Relaxed point defects in TaOI2 (C2/m)

Each is one defect in a periodic cell, named by the atoms that it adds and removes. Nearby atoms may have rearranged, and its site needn't be the most stable one. Unless it was free, the lattice is the bulk crystal's, which may come from another functional.

I in place of one O atom (I25O11Ta12, charge +1), loosely relaxed in r2SCAN+rVV10:
48
Lattice="5.7401 -5.7965 7.209 5.7401 5.7965 7.209 -9.7038 -5.7965 7.1771" pbc="T T T"
Ta -0.347 -0.164 1.356
I 0.73 0.002 3.975
Ta -1.5 -3.875 5.732
O -1.422 -1.941 5.663
I 3.614 -1.75 6.432
I -4.125 -3.866 6.573
I 3.621 1.931 6.564
I 0.248 0.028 7.704
I -7.46 -5.758 7.81
I 0.32 -3.882 7.817
Ta 5.486 -1.773 8.496
Ta -2.299 -3.866 8.666
Ta -2.336 0 8.654
O 5.326 0.018 8.672
Ta 5.425 1.926 8.68
O 5.297 3.827 8.687
O -2.376 -5.798 8.789
O -2.384 -1.933 8.787
I 3.948 -3.803 9.259
I -4.704 -7.719 10.299
I -4.711 -3.858 10.313
I 3.091 1.901 10.314
I 2.551 -6.307 10.53
I 2.39 -1.427 10.607
I 6.477 -1.948 11.153
I -1.052 -7.756 11.258
I -1.063 -3.861 11.283
I -1.114 0.028 11.284
I 6.652 1.918 11.259
O 4.119 -3.872 12.724
Ta -3.439 -7.716 12.814
Ta -3.501 -0.002 12.849
O -3.467 -9.655 12.928
O -3.346 -5.788 12.867
Ta 4.043 -5.816 12.9
Ta -3.454 -3.859 12.883
O -3.378 -1.927 12.884
Ta 4.004 -1.929 12.887
O 4.309 -0.012 12.868
I 9.298 -0.162 13.665
I 1.497 -5.787 13.885
I 1.48 -1.934 13.928
I 5.99 -1.986 14.878
I -1.63 -7.761 14.97
I -1.665 -3.856 15.025
Ta 3.419 -1.936 15.857
O 3.339 -3.865 15.992
I 1.017 -5.779 17.516

I in place of one O atom (I25O11Ta12, charge +3), loosely relaxed in r2SCAN+rVV10:
48
Lattice="5.7401 -5.7965 7.209 5.7401 5.7965 7.209 -9.7038 -5.7965 7.1771" pbc="T T T"
Ta -0.44 -0.162 1.436
I 0.714 0.023 4.032
O -1.559 -1.942 5.642
Ta -1.53 -3.864 5.861
I 3.554 -1.855 6.5
I 3.634 1.934 6.586
I -4.17 -3.858 6.653
I 0.233 0.037 7.761
I -7.531 -5.751 7.878
I 0.285 -3.875 7.851
Ta 5.299 -1.774 8.646
Ta 5.496 1.93 8.632
Ta -2.344 -3.866 8.74
Ta -2.385 -0.001 8.697
O 5.383 0.027 8.665
O 5.384 3.833 8.667
O -2.333 -5.801 8.821
O -2.334 -1.93 8.82
I 3.492 -3.866 9.638
I 2.852 -6.716 10.236
I 2.85 -1.008 10.239
I -4.743 -7.713 10.322
I 2.87 1.933 10.336
I -4.711 -3.862 10.353
I 6.459 -1.962 11.245
I -1.114 -7.754 11.317
I -1.039 -3.871 11.316
I -1.118 0.011 11.316
I 6.588 1.926 11.287
O 4.036 -3.865 12.726
Ta -3.513 -7.728 12.893
O -3.4 -5.801 12.926
Ta -3.421 -3.867 12.897
O -3.402 -1.931 12.926
Ta -3.515 -0.007 12.894
O 4.182 0.011 12.852
O -3.502 -9.663 12.963
Ta 4.128 -5.802 13
Ta 4.129 -1.926 12.997
I 9.291 -0.067 13.714
I 1.519 -5.818 13.824
I 1.521 -1.9 13.825
I -1.619 -3.871 15.043
I 5.971 -1.973 14.971
I -1.791 -7.79 15.086
Ta 3.354 -1.934 15.907
O 3.369 -3.865 16.008
I 0.999 -5.796 17.531

I in place of one O atom (I25O11Ta12, charge -1, atomic moments summing to 1.4 μB), loosely relaxed in r2SCAN+rVV10:
48
Lattice="5.7401 -5.7965 7.209 5.7401 5.7965 7.209 -9.7038 -5.7965 7.1771" pbc="T T T"
Ta -0.461 -0.125 1.412
I 0.737 0 4.044
Ta -1.478 -3.887 5.732
O -1.47 -1.951 5.705
I 3.664 -1.771 6.38
I -4.113 -3.898 6.558
I 3.591 1.941 6.552
I -7.517 -5.768 7.844
I 0.326 -3.877 7.836
I 0.236 0.02 7.767
Ta 5.62 -1.771 8.417
Ta -2.312 -3.874 8.675
Ta -2.381 -0.008 8.68
O 5.269 -0.012 8.676
Ta 5.424 1.931 8.659
O 5.37 3.813 8.66
O -2.332 -5.804 8.767
O -2.376 -1.94 8.758
I 3.999 -3.647 9.286
I -4.675 -7.712 10.283
I -4.715 -3.868 10.295
I 3.075 1.859 10.327
I 2.702 -6.308 10.446
I 2.184 -1.429 10.722
I -0.962 -7.75 11.212
I 6.521 -1.898 11.17
I -1.072 -3.841 11.285
I -1.18 0.018 11.304
I 6.648 1.934 11.289
O -3.444 -9.653 12.811
Ta -3.365 -7.712 12.8
O -3.323 -5.777 12.793
O 4.087 -3.87 12.751
Ta 4.108 -5.818 12.913
Ta -3.477 -3.848 12.921
O -3.428 -1.921 12.85
Ta 3.962 -1.933 12.88
O 4.265 -0.021 12.902
I 9.22 -0.116 13.681
I 1.522 -5.793 13.833
I 1.461 -1.953 13.983
I -1.497 -7.814 14.919
I 5.992 -2 14.857
I -1.656 -3.905 15.03
Ta 3.423 -1.944 15.864
O 3.364 -3.872 15.972
I 0.96 -5.789 17.501
Ta 2.16 -5.785 20.142

I in place of one O atom (I25O11Ta12, charge +2, atomic moments summing to 0.7 μB), loosely relaxed in r2SCAN+rVV10:
48
Lattice="5.7401 -5.7965 7.209 5.7401 5.7965 7.209 -9.7038 -5.7965 7.1771" pbc="T T T"
Ta -0.412 -0.169 1.405
I 0.725 0.019 4.009
O -1.481 -1.94 5.681
Ta -1.507 -3.864 5.842
I 3.544 -1.779 6.479
I -4.146 -3.863 6.641
I 3.62 1.936 6.594
I -7.511 -5.758 7.846
I 0.233 0.042 7.755
I 0.307 -3.875 7.876
Ta 5.326 -1.765 8.618
Ta -2.326 -3.865 8.736
Ta -2.373 0 8.685
O 5.293 0.043 8.714
Ta 5.458 1.932 8.676
O 5.293 3.819 8.712
O -2.355 -5.801 8.824
O -2.355 -1.929 8.823
I 3.786 -3.866 9.391
I -4.748 -7.716 10.316
I 2.71 -6.551 10.424
I -4.716 -3.862 10.351
I 2.707 -1.172 10.424
I 2.952 1.935 10.376
I 6.468 -1.958 11.223
I -1.114 -7.757 11.308
I -1.054 -3.871 11.327
I -1.117 0.015 11.307
I 6.623 1.924 11.298
O 4.061 -3.865 12.693
O -3.526 -9.663 12.944
Ta -3.52 -7.725 12.884
O -3.406 -5.798 12.907
Ta -3.445 -3.867 12.917
O -3.407 -1.934 12.907
Ta -3.522 -0.009 12.882
O 4.26 0.008 12.892
Ta 4.1 -5.804 12.958
Ta 4.099 -1.925 12.954
I 9.281 -0.145 13.683
I 1.511 -1.904 13.848
I 1.51 -5.809 13.851
I 5.969 -1.984 14.962
I -1.772 -7.779 15.058
I -1.649 -3.878 15.051
Ta 3.365 -1.934 15.894
O 3.343 -3.865 16.009
I 0.994 -5.792 17.525
